Relaxed structures: Fm-3m Au(111) on I4/mmm Y2BiO2(103)

9 cells of Au(111) on 2 of Y2BiO2(103), with [1-32] along [010]; the film is strained by +4.0% and −0.4% in the plane and −2.4% along its normal. The learned potential PET-MAD placed the film on the substrate, for up to three pairs of terminations. DFT then relaxed up to 6 Å on each side of the interface, with the rest of the substrate held and the rest of the film rigid, and the same atoms of each slab alone.

The strained slab of Fm-3m Au(111) alone (Au45), relaxed in r2SCAN+rVV10:
45
Lattice="-7.7103 0 0 -1.9276 -8.8509 0 0 0 22.4" pbc="T T F"
Au -5.227 -8.271 6.535
Au -2.444 -7.286 6.535
Au -7.369 -6.305 6.536
Au -4.587 -5.319 6.535
Au -1.801 -4.338 6.536
Au -6.727 -3.354 6.536
Au -3.943 -2.372 6.535
Au -1.157 -1.387 6.536
Au -6.085 -0.403 6.535
Au -6.903 -7.947 8.89
Au -4.121 -6.963 8.889
Au -1.337 -5.979 8.891
Au -6.263 -4.996 8.89
Au -3.479 -4.011 8.89
Au -0.695 -3.029 8.889
Au -5.621 -2.044 8.89
Au -2.836 -1.062 8.889
Au -0.052 -0.078 8.889
Au -3.658 -8.604 11.199
Au -8.584 -7.62 11.199
Au -5.8 -6.637 11.199
Au -3.015 -5.654 11.199
Au -7.941 -4.67 11.199
Au -5.157 -3.687 11.199
Au -2.373 -2.703 11.199
Au -7.299 -1.72 11.199
Au -4.515 -0.736 11.199
Au -5.317 -8.274 13.506
Au -2.533 -7.291 13.506
Au -7.459 -6.308 13.506
Au -4.675 -5.324 13.506
Au -1.89 -4.341 13.506
Au -6.816 -3.357 13.506
Au -4.032 -2.374 13.506
Au -1.248 -1.39 13.506
Au -6.174 -0.407 13.506
Au -6.974 -7.95 15.865
Au -4.19 -6.966 15.865
Au -1.406 -5.983 15.865
Au -6.332 -4.999 15.865
Au -3.548 -4.016 15.865
Au -0.763 -3.033 15.865
Au -5.689 -2.049 15.865
Au -2.905 -1.066 15.865
Au -0.121 -0.082 15.865
